Relaxed structures from a DFT study of Ir(CH3C(O)CC(CH3)O)(cod) adsorbed on Ir(111)

They can include metastable forms and reference structures, such as a clean host or a free molecule. Learned potentials proposed many of the starting structures, and made any amorphous part.

A slab (C13H18Ir151O2), relaxed in rev-vdW-DF2 with the first 100 atoms held:
184
Lattice="13.643 0 0 -6.8215 11.8152 0 0 0 30" pbc="T T F"
Ir 1.364 0.788 6
Ir 4.093 0.788 6
Ir 6.821 0.788 6
Ir 9.55 0.788 6
Ir 12.279 0.788 6
Ir 0 3.151 6
Ir 2.729 3.151 6
Ir 5.457 3.151 6
Ir 8.186 3.151 6
Ir 10.914 3.151 6
Ir -1.364 5.514 6
Ir 1.364 5.514 6
Ir 4.093 5.514 6
Ir 6.822 5.514 6
Ir 9.55 5.514 6
Ir -2.729 7.877 6
Ir 0 7.877 6
Ir 2.729 7.877 6
Ir 5.457 7.877 6
Ir 8.186 7.877 6
Ir -4.093 10.24 6
Ir -1.364 10.24 6
Ir 1.364 10.24 6
Ir 4.093 10.24 6
Ir 6.822 10.24 6
Ir 0 0 8.228
Ir 2.729 0 8.228
Ir 5.457 0 8.228
Ir 8.186 0 8.228
Ir 10.914 0 8.228
Ir -1.364 2.363 8.228
Ir 1.364 2.363 8.228
Ir 4.093 2.363 8.228
Ir 6.822 2.363 8.228
Ir 9.55 2.363 8.228
Ir -2.729 4.726 8.228
Ir 0 4.726 8.228
Ir 2.729 4.726 8.228
Ir 5.457 4.726 8.228
Ir 8.186 4.726 8.228
Ir -4.093 7.089 8.228
Ir -1.364 7.089 8.228
Ir 1.364 7.089 8.228
Ir 4.093 7.089 8.228
Ir 6.821 7.089 8.228
Ir -5.457 9.452 8.228
Ir -2.729 9.452 8.228
Ir 0 9.452 8.228
Ir 2.729 9.452 8.228
Ir 5.457 9.452 8.228
Ir 0 1.575 10.456
Ir 2.729 1.575 10.456
Ir 5.457 1.575 10.456
Ir 8.186 1.575 10.456
Ir 10.914 1.575 10.456
Ir -1.364 3.938 10.456
Ir 1.364 3.938 10.456
Ir 4.093 3.938 10.456
Ir 6.822 3.938 10.456
Ir 9.55 3.938 10.456
Ir -2.729 6.301 10.456
Ir 0 6.301 10.456
Ir 2.729 6.301 10.456
Ir 5.457 6.301 10.456
Ir 8.186 6.301 10.456
Ir -4.093 8.665 10.456
Ir -1.364 8.665 10.456
Ir 1.364 8.665 10.456
Ir 4.093 8.665 10.456
Ir 6.821 8.665 10.456
Ir -5.457 11.027 10.456
Ir -2.729 11.027 10.456
Ir 0 11.027 10.456
Ir 2.729 11.027 10.456
Ir 5.457 11.027 10.456
Ir 1.364 0.788 12.684
Ir 4.093 0.788 12.684
Ir 6.821 0.788 12.684
Ir 9.55 0.788 12.684
Ir 12.279 0.788 12.684
Ir 0 3.151 12.684
Ir 2.729 3.151 12.684
Ir 5.457 3.151 12.684
Ir 8.186 3.151 12.684
Ir 10.914 3.151 12.684
Ir -1.364 5.514 12.684
Ir 1.364 5.514 12.684
Ir 4.093 5.514 12.684
Ir 6.822 5.514 12.684
Ir 9.55 5.514 12.684
Ir -2.729 7.877 12.684
Ir 0 7.877 12.684
Ir 2.729 7.877 12.684
Ir 5.457 7.877 12.684
Ir 8.186 7.877 12.684
Ir -4.093 10.24 12.684
Ir -1.364 10.24 12.684
Ir 1.364 10.24 12.684
Ir 4.093 10.24 12.684
Ir 6.822 10.24 12.684
Ir -0.001 -0.001 14.894
Ir 8.184 0.02 14.917
Ir 10.908 0.007 14.9
Ir 1.365 2.364 14.896
Ir 4.097 2.364 14.893
Ir 6.83 2.366 14.918
Ir 9.531 2.358 14.918
Ir 12.273 2.364 14.898
Ir 0.002 4.727 14.893
Ir 2.734 4.728 14.896
Ir 5.467 4.732 14.932
Ir 8.187 4.731 14.907
Ir 10.905 4.727 14.902
Ir -1.371 7.085 14.902
Ir 1.366 7.093 14.893
Ir 4.108 7.082 14.931
Ir 6.83 7.083 14.925
Ir 9.54 7.085 14.93
Ir -5.445 9.445 14.914
Ir -2.74 9.442 14.93
Ir 0 9.455 14.896
Ir 2.726 9.456 14.896
Ir 5.462 9.451 14.899
Ir -4.09 11.811 14.898
Ir -1.359 11.813 14.89
Ir 0.005 1.577 17.081
Ir 2.722 1.577 17.084
Ir 5.437 1.568 17.07
Ir 10.924 1.57 17.078
Ir -1.343 3.946 17.07
Ir 1.368 3.94 17.084
Ir 4.07 3.919 17.076
Ir 6.827 3.934 17.093
Ir 9.596 3.899 17.078
Ir -2.696 6.292 17.089
Ir 0.002 6.302 17.084
Ir 2.702 6.302 17.078
Ir 5.435 6.304 17.139
Ir -4.083 8.673 17.148
Ir -1.346 8.666 17.082
Ir 1.364 8.666 17.084
Ir 4.073 8.695 17.08
Ir 6.787 8.714 17.07
Ir -0.012 11.015 17.08
Ir 2.729 11.027 17.085
Ir 5.452 11.036 17.086
Ir -5.466 11.053 17.077
Ir -2.723 11.05 17.08
Ir 8.171 1.568 17.269
Ir 8.155 6.356 17.257
O 5.544 6.221 19.197
O -4.112 8.503 19.219
H 10.893 1.922 19.259
Ir 8.596 4.687 19.253
C 7.883 6.772 19.285
C 7.917 1.721 19.412
H 6.408 3.247 19.398
H 7.09 0.994 19.557
H 9.397 0.223 19.91
C 7.384 3.064 19.891
C 6.585 6.503 19.893
C 8.794 7.732 19.908
H 11.082 4.146 19.951
C 9.099 1.234 20.24
C 10.328 2.138 20.206
C 10.166 3.634 20.282
H 11.036 1.832 21.003
C 9.377 4.365 21.232
H 8.751 1.117 21.284
C 7.161 3.179 21.412
C 6.247 6.653 21.357
C 8.954 7.972 21.386
H 5.295 6.139 21.535
H -3.703 8.424 21.549
H 6.346 3.901 21.564
H 9.836 5.281 21.62
H 6.098 7.719 21.594
H 8.194 8.694 21.726
H 6.793 2.215 21.808
H 7.013 6.251 22.027
H 8.856 7.064 21.987
C 8.41 3.662 22.17
H 8.929 2.821 22.662
H 8.115 4.347 22.98

A slab (C13H18Ir151O2), relaxed in rev-vdW-DF2 with the first 100 atoms held:
184
Lattice="13.643 0 0 -6.8215 11.8152 0 0 0 30" pbc="T T F"
Ir 1.364 0.788 6
Ir 4.093 0.788 6
Ir 6.821 0.788 6
Ir 9.55 0.788 6
Ir 12.279 0.788 6
Ir 0 3.151 6
Ir 2.729 3.151 6
Ir 5.457 3.151 6
Ir 8.186 3.151 6
Ir 10.914 3.151 6
Ir -1.364 5.514 6
Ir 1.364 5.514 6
Ir 4.093 5.514 6
Ir 6.822 5.514 6
Ir 9.55 5.514 6
Ir -2.729 7.877 6
Ir 0 7.877 6
Ir 2.729 7.877 6
Ir 5.457 7.877 6
Ir 8.186 7.877 6
Ir -4.093 10.24 6
Ir -1.364 10.24 6
Ir 1.364 10.24 6
Ir 4.093 10.24 6
Ir 6.822 10.24 6
Ir 0 0 8.228
Ir 2.729 0 8.228
Ir 5.457 0 8.228
Ir 8.186 0 8.228
Ir 10.914 0 8.228
Ir -1.364 2.363 8.228
Ir 1.364 2.363 8.228
Ir 4.093 2.363 8.228
Ir 6.822 2.363 8.228
Ir 9.55 2.363 8.228
Ir -2.729 4.726 8.228
Ir 0 4.726 8.228
Ir 2.729 4.726 8.228
Ir 5.457 4.726 8.228
Ir 8.186 4.726 8.228
Ir -4.093 7.089 8.228
Ir -1.364 7.089 8.228
Ir 1.364 7.089 8.228
Ir 4.093 7.089 8.228
Ir 6.821 7.089 8.228
Ir -5.457 9.452 8.228
Ir -2.729 9.452 8.228
Ir 0 9.452 8.228
Ir 2.729 9.452 8.228
Ir 5.457 9.452 8.228
Ir 0 1.575 10.456
Ir 2.729 1.575 10.456
Ir 5.457 1.575 10.456
Ir 8.186 1.575 10.456
Ir 10.914 1.575 10.456
Ir -1.364 3.938 10.456
Ir 1.364 3.938 10.456
Ir 4.093 3.938 10.456
Ir 6.822 3.938 10.456
Ir 9.55 3.938 10.456
Ir -2.729 6.301 10.456
Ir 0 6.301 10.456
Ir 2.729 6.301 10.456
Ir 5.457 6.301 10.456
Ir 8.186 6.301 10.456
Ir -4.093 8.665 10.456
Ir -1.364 8.665 10.456
Ir 1.364 8.665 10.456
Ir 4.093 8.665 10.456
Ir 6.821 8.665 10.456
Ir -5.457 11.027 10.456
Ir -2.729 11.027 10.456
Ir 0 11.027 10.456
Ir 2.729 11.027 10.456
Ir 5.457 11.027 10.456
Ir 1.364 0.788 12.684
Ir 4.093 0.788 12.684
Ir 6.821 0.788 12.684
Ir 9.55 0.788 12.684
Ir 12.279 0.788 12.684
Ir 0 3.151 12.684
Ir 2.729 3.151 12.684
Ir 5.457 3.151 12.684
Ir 8.186 3.151 12.684
Ir 10.914 3.151 12.684
Ir -1.364 5.514 12.684
Ir 1.364 5.514 12.684
Ir 4.093 5.514 12.684
Ir 6.822 5.514 12.684
Ir 9.55 5.514 12.684
Ir -2.729 7.877 12.684
Ir 0 7.877 12.684
Ir 2.729 7.877 12.684
Ir 5.457 7.877 12.684
Ir 8.186 7.877 12.684
Ir -4.093 10.24 12.684
Ir -1.364 10.24 12.684
Ir 1.364 10.24 12.684
Ir 4.093 10.24 12.684
Ir 6.822 10.24 12.684
Ir 0.001 0 14.899
Ir 2.734 0 14.895
Ir 5.461 0.01 14.912
Ir 8.183 0.001 14.899
Ir 10.913 0.002 14.898
Ir 1.369 2.362 14.9
Ir 4.107 2.367 14.907
Ir 6.827 2.367 14.92
Ir 9.541 2.374 14.906
Ir 12.274 2.363 14.901
Ir 0.001 4.724 14.897
Ir 2.736 4.721 14.902
Ir 5.476 4.723 14.934
Ir 8.189 4.72 14.915
Ir 10.909 4.723 14.906
Ir -1.365 7.086 14.899
Ir 1.369 7.088 14.895
Ir 4.109 7.08 14.932
Ir 6.823 7.077 14.917
Ir 9.546 7.081 14.907
Ir -5.454 9.448 14.894
Ir -2.729 9.447 14.901
Ir 2.729 9.449 14.897
Ir 5.459 9.449 14.9
Ir 0 9.458 14.901
Ir 8.214 1.542 17.116
Ir 0.004 1.573 17.085
Ir 2.724 1.568 17.081
Ir 5.447 1.567 17.133
Ir 10.923 1.571 17.084
Ir -1.353 3.932 17.082
Ir 1.359 3.939 17.09
Ir 4.058 3.93 17.08
Ir -2.71 6.317 17.071
Ir 0.001 6.299 17.085
Ir 2.701 6.303 17.081
Ir 5.418 6.318 17.146
Ir 8.204 6.311 17.147
Ir -4.095 8.665 17.087
Ir -1.366 8.662 17.086
Ir 1.366 8.655 17.085
Ir 4.082 8.686 17.079
Ir 6.825 8.702 17.072
Ir -5.457 11.031 17.084
Ir -2.741 11.019 17.08
Ir -0.003 10.995 17.076
Ir 2.73 11.03 17.083
Ir 5.458 11.028 17.086
Ir 9.589 3.923 17.152
Ir 6.81 3.96 17.262
C 7.708 5.109 18.802
O 5.705 6.343 19.214
Ir 6.83 2.158 19.284
H -0.137 11.229 19.299
C 8.861 4.348 19.391
C 6.835 5.921 19.633
H 3.466 1.059 19.69
H 4.358 3.263 19.736
H -3.412 6.029 19.652
O 8.588 3.182 19.935
H 10.928 4.42 20.012
C 6.442 0.178 20.072
C 10.023 5.038 20.086
H -2.234 10.94 20.183
H 8.56 0.386 20.328
C 4.916 2.493 20.288
C 4.152 1.217 20.541
C 7.589 0.726 20.71
C -1.756 11.798 20.686
H 7.97 7.173 20.923
C 7.218 6.372 21.013
C 5.965 2.936 21.137
H 6.156 4.01 21.146
H 9.784 5.153 21.157
H 3.51 1.344 21.434
H 6.337 6.777 21.523
H 7.666 5.562 21.604
H -1.638 11.511 21.745
C 7.62 1.297 22.105
H 8.537 1.901 22.191
C 6.398 2.185 22.386
H 7.706 0.483 22.849
H 5.558 1.584 22.767
H 6.642 2.909 23.179

A slab (C13H18Ir151O2), relaxed in rev-vdW-DF2 with the first 100 atoms held:
184
Lattice="13.643 0 0 -6.8215 11.8152 0 0 0 30" pbc="T T F"
Ir 1.364 0.788 6
Ir 4.093 0.788 6
Ir 6.821 0.788 6
Ir 9.55 0.788 6
Ir 12.279 0.788 6
Ir 0 3.151 6
Ir 2.729 3.151 6
Ir 5.457 3.151 6
Ir 8.186 3.151 6
Ir 10.914 3.151 6
Ir -1.364 5.514 6
Ir 1.364 5.514 6
Ir 4.093 5.514 6
Ir 6.822 5.514 6
Ir 9.55 5.514 6
Ir -2.729 7.877 6
Ir 0 7.877 6
Ir 2.729 7.877 6
Ir 5.457 7.877 6
Ir 8.186 7.877 6
Ir -4.093 10.24 6
Ir -1.364 10.24 6
Ir 1.364 10.24 6
Ir 4.093 10.24 6
Ir 6.822 10.24 6
Ir 0 0 8.228
Ir 2.729 0 8.228
Ir 5.457 0 8.228
Ir 8.186 0 8.228
Ir 10.914 0 8.228
Ir -1.364 2.363 8.228
Ir 1.364 2.363 8.228
Ir 4.093 2.363 8.228
Ir 6.822 2.363 8.228
Ir 9.55 2.363 8.228
Ir -2.729 4.726 8.228
Ir 0 4.726 8.228
Ir 2.729 4.726 8.228
Ir 5.457 4.726 8.228
Ir 8.186 4.726 8.228
Ir -4.093 7.089 8.228
Ir -1.364 7.089 8.228
Ir 1.364 7.089 8.228
Ir 4.093 7.089 8.228
Ir 6.821 7.089 8.228
Ir -5.457 9.452 8.228
Ir -2.729 9.452 8.228
Ir 0 9.452 8.228
Ir 2.729 9.452 8.228
Ir 5.457 9.452 8.228
Ir 0 1.575 10.456
Ir 2.729 1.575 10.456
Ir 5.457 1.575 10.456
Ir 8.186 1.575 10.456
Ir 10.914 1.575 10.456
Ir -1.364 3.938 10.456
Ir 1.364 3.938 10.456
Ir 4.093 3.938 10.456
Ir 6.822 3.938 10.456
Ir 9.55 3.938 10.456
Ir -2.729 6.301 10.456
Ir 0 6.301 10.456
Ir 2.729 6.301 10.456
Ir 5.457 6.301 10.456
Ir 8.186 6.301 10.456
Ir -4.093 8.665 10.456
Ir -1.364 8.665 10.456
Ir 1.364 8.665 10.456
Ir 4.093 8.665 10.456
Ir 6.821 8.665 10.456
Ir -5.457 11.027 10.456
Ir -2.729 11.027 10.456
Ir 0 11.027 10.456
Ir 2.729 11.027 10.456
Ir 5.457 11.027 10.456
Ir 1.364 0.788 12.684
Ir 4.093 0.788 12.684
Ir 6.821 0.788 12.684
Ir 9.55 0.788 12.684
Ir 12.279 0.788 12.684
Ir 0 3.151 12.684
Ir 2.729 3.151 12.684
Ir 5.457 3.151 12.684
Ir 8.186 3.151 12.684
Ir 10.914 3.151 12.684
Ir -1.364 5.514 12.684
Ir 1.364 5.514 12.684
Ir 4.093 5.514 12.684
Ir 6.822 5.514 12.684
Ir 9.55 5.514 12.684
Ir -2.729 7.877 12.684
Ir 0 7.877 12.684
Ir 2.729 7.877 12.684
Ir 5.457 7.877 12.684
Ir 8.186 7.877 12.684
Ir -4.093 10.24 12.684
Ir -1.364 10.24 12.684
Ir 1.364 10.24 12.684
Ir 4.093 10.24 12.684
Ir 6.822 10.24 12.684
Ir 2.729 0.007 14.902
Ir -1.359 2.363 14.897
Ir 1.368 2.372 14.912
Ir 4.092 2.366 14.9
Ir 6.821 2.365 14.897
Ir 9.552 2.363 14.899
Ir -2.725 4.726 14.899
Ir 0.013 4.73 14.906
Ir 2.734 4.73 14.921
Ir 5.449 4.739 14.906
Ir 8.181 4.726 14.901
Ir -4.092 7.087 14.897
Ir -1.358 7.084 14.901
Ir 1.383 7.087 14.935
Ir 4.095 7.082 14.916
Ir 6.816 7.086 14.905
Ir 0.016 9.443 14.931
Ir 2.732 9.44 14.916
Ir 5.453 9.443 14.907
Ir 8.186 9.449 14.898
Ir -2.724 9.45 14.894
Ir -1.363 11.812 14.896
Ir 1.367 11.811 14.899
Ir 4.097 11.811 14.894
Ir 6.821 11.811 14.903
Ir 2.734 1.544 17.072
Ir -0.01 1.567 17.085
Ir 5.462 1.576 17.083
Ir 8.188 1.575 17.086
Ir 10.915 1.579 17.085
Ir -1.371 3.932 17.08
Ir 1.344 3.931 17.129
Ir 4.121 3.905 17.118
Ir 6.829 3.932 17.084
Ir 9.554 3.936 17.085
Ir -2.735 6.302 17.089
Ir -0.037 6.294 17.08
Ir 8.196 6.295 17.082
Ir -4.092 8.662 17.085
Ir -1.391 8.666 17.081
Ir 1.326 8.681 17.144
Ir 4.115 8.669 17.148
Ir 6.84 8.68 17.072
Ir -5.457 11.024 17.086
Ir -2.726 11.018 17.084
Ir -0.009 11.048 17.078
Ir 5.455 11.025 17.087
Ir 2.733 11.065 17.071
Ir 5.494 6.282 17.151
Ir 2.712 6.318 17.267
C 3.616 7.461 18.8
O 1.634 8.733 19.207
Ir 2.696 4.507 19.287
H 2.875 1.744 19.364
C 4.755 6.684 19.399
H 0.504 1.73 19.517
C 2.768 8.311 19.618
H 0.089 5.273 19.656
H 6.147 8.346 19.667
O 4.468 5.519 19.933
H 6.821 6.728 20.025
C 2.414 2.484 20.052
C 5.924 7.357 20.098
C 0.766 4.705 20.305
C 0.986 2.17 20.415
H -0.85 3.311 20.479
H 4.384 3.037 20.719
C 0.184 3.408 20.846
H 1.695 6.556 20.79
C 3.313 3.191 20.893
H 3.999 9.497 20.89
C 1.751 5.481 20.98
C 3.17 8.778 20.986
H 0.961 1.375 21.184
H 5.683 7.47 21.169
H 2.321 9.281 21.463
H 3.522 7.947 21.613
H 0.122 3.474 21.945
C 2.917 3.651 22.288
C 2.422 5.107 22.281
H 3.289 5.774 22.415
H 2.142 2.98 22.69
H 3.784 3.56 22.958
H 1.742 5.303 23.13

A slab (C13H18Ir151O2), relaxed in rev-vdW-DF2 with the first 100 atoms held:
184
Lattice="13.643 0 0 -6.8215 11.8152 0 0 0 30" pbc="T T F"
Ir 1.364 0.788 6
Ir 4.093 0.788 6
Ir 6.821 0.788 6
Ir 9.55 0.788 6
Ir 12.279 0.788 6
Ir 0 3.151 6
Ir 2.729 3.151 6
Ir 5.457 3.151 6
Ir 8.186 3.151 6
Ir 10.914 3.151 6
Ir -1.364 5.514 6
Ir 1.364 5.514 6
Ir 4.093 5.514 6
Ir 6.822 5.514 6
Ir 9.55 5.514 6
Ir -2.729 7.877 6
Ir 0 7.877 6
Ir 2.729 7.877 6
Ir 5.457 7.877 6
Ir 8.186 7.877 6
Ir -4.093 10.24 6
Ir -1.364 10.24 6
Ir 1.364 10.24 6
Ir 4.093 10.24 6
Ir 6.822 10.24 6
Ir 0 0 8.228
Ir 2.729 0 8.228
Ir 5.457 0 8.228
Ir 8.186 0 8.228
Ir 10.914 0 8.228
Ir -1.364 2.363 8.228
Ir 1.364 2.363 8.228
Ir 4.093 2.363 8.228
Ir 6.822 2.363 8.228
Ir 9.55 2.363 8.228
Ir -2.729 4.726 8.228
Ir 0 4.726 8.228
Ir 2.729 4.726 8.228
Ir 5.457 4.726 8.228
Ir 8.186 4.726 8.228
Ir -4.093 7.089 8.228
Ir -1.364 7.089 8.228
Ir 1.364 7.089 8.228
Ir 4.093 7.089 8.228
Ir 6.821 7.089 8.228
Ir -5.457 9.452 8.228
Ir -2.729 9.452 8.228
Ir 0 9.452 8.228
Ir 2.729 9.452 8.228
Ir 5.457 9.452 8.228
Ir 0 1.575 10.456
Ir 2.729 1.575 10.456
Ir 5.457 1.575 10.456
Ir 8.186 1.575 10.456
Ir 10.914 1.575 10.456
Ir -1.364 3.938 10.456
Ir 1.364 3.938 10.456
Ir 4.093 3.938 10.456
Ir 6.822 3.938 10.456
Ir 9.55 3.938 10.456
Ir -2.729 6.301 10.456
Ir 0 6.301 10.456
Ir 2.729 6.301 10.456
Ir 5.457 6.301 10.456
Ir 8.186 6.301 10.456
Ir -4.093 8.665 10.456
Ir -1.364 8.665 10.456
Ir 1.364 8.665 10.456
Ir 4.093 8.665 10.456
Ir 6.821 8.665 10.456
Ir -5.457 11.027 10.456
Ir -2.729 11.027 10.456
Ir 0 11.027 10.456
Ir 2.729 11.027 10.456
Ir 5.457 11.027 10.456
Ir 1.364 0.788 12.684
Ir 4.093 0.788 12.684
Ir 6.821 0.788 12.684
Ir 9.55 0.788 12.684
Ir 12.279 0.788 12.684
Ir 0 3.151 12.684
Ir 2.729 3.151 12.684
Ir 5.457 3.151 12.684
Ir 8.186 3.151 12.684
Ir 10.914 3.151 12.684
Ir -1.364 5.514 12.684
Ir 1.364 5.514 12.684
Ir 4.093 5.514 12.684
Ir 6.822 5.514 12.684
Ir 9.55 5.514 12.684
Ir -2.729 7.877 12.684
Ir 0 7.877 12.684
Ir 2.729 7.877 12.684
Ir 5.457 7.877 12.684
Ir 8.186 7.877 12.684
Ir -4.093 10.24 12.684
Ir -1.364 10.24 12.684
Ir 1.364 10.24 12.684
Ir 4.093 10.24 12.684
Ir 6.822 10.24 12.684
Ir 0.013 0.004 14.906
Ir 2.733 0.004 14.921
Ir 5.449 0.012 14.906
Ir 8.181 0 14.901
Ir 10.918 0 14.899
Ir -1.358 2.358 14.901
Ir 1.383 2.361 14.935
Ir 4.094 2.355 14.916
Ir 6.816 2.36 14.905
Ir 9.551 2.361 14.897
Ir -2.724 4.724 14.895
Ir 0.016 4.716 14.931
Ir 2.732 4.714 14.916
Ir 5.453 4.717 14.907
Ir 8.186 4.723 14.899
Ir -4.093 7.096 14.902
Ir -1.363 7.086 14.896
Ir 1.367 7.085 14.899
Ir 4.097 7.085 14.894
Ir 6.821 7.085 14.903
Ir -5.453 9.461 14.912
Ir -2.73 9.455 14.9
Ir -0.001 9.454 14.897
Ir 2.73 9.452 14.899
Ir 5.463 9.452 14.897
Ir -0.038 1.567 17.08
Ir 8.196 1.569 17.082
Ir 10.908 1.575 17.089
Ir -1.391 3.94 17.081
Ir 4.115 3.942 17.149
Ir 9.551 3.935 17.085
Ir 1.326 3.955 17.144
Ir 6.84 3.953 17.073
Ir -2.727 6.292 17.084
Ir -0.009 6.322 17.078
Ir 2.733 6.339 17.071
Ir 5.455 6.299 17.087
Ir 8.186 6.297 17.086
Ir -4.087 8.633 17.072
Ir -1.36 8.665 17.083
Ir 1.366 8.664 17.086
Ir 4.093 8.668 17.085
Ir 6.811 8.656 17.085
Ir -5.478 11.02 17.128
Ir -2.702 10.994 17.119
Ir 0.007 11.021 17.084
Ir 2.732 11.025 17.085
Ir 5.45 11.021 17.08
Ir 5.494 1.556 17.151
Ir 2.712 1.591 17.266
C 3.616 2.733 18.801
O 1.633 4.006 19.207
Ir -4.13 11.597 19.288
C 4.755 1.956 19.399
H -3.954 8.835 19.363
H 7.319 8.82 19.509
H 0.085 0.552 19.645
C 2.768 3.584 19.618
H 6.142 3.62 19.672
O 4.469 0.789 19.93
H 6.821 2.003 20.025
C -4.416 9.576 20.049
C 5.922 2.63 20.099
C -6.062 11.797 20.296
C 7.798 9.263 20.408
H 5.963 10.405 20.458
H -2.448 10.125 20.728
H 1.689 1.832 20.789
C 6.994 10.502 20.833
H 4 4.774 20.888
C -3.519 10.281 20.896
C 1.741 0.756 20.977
C 3.172 4.054 20.985
H 5.68 2.74 21.171
H 7.771 8.469 21.179
H 2.322 4.555 21.464
H 3.524 3.223 21.612
H 6.923 10.567 21.932
C 2.405 0.381 22.282
C -3.924 10.739 22.289
H 3.272 1.046 22.421
H -4.704 10.07 22.683
H -3.062 10.643 22.965
H 1.721 0.574 23.13
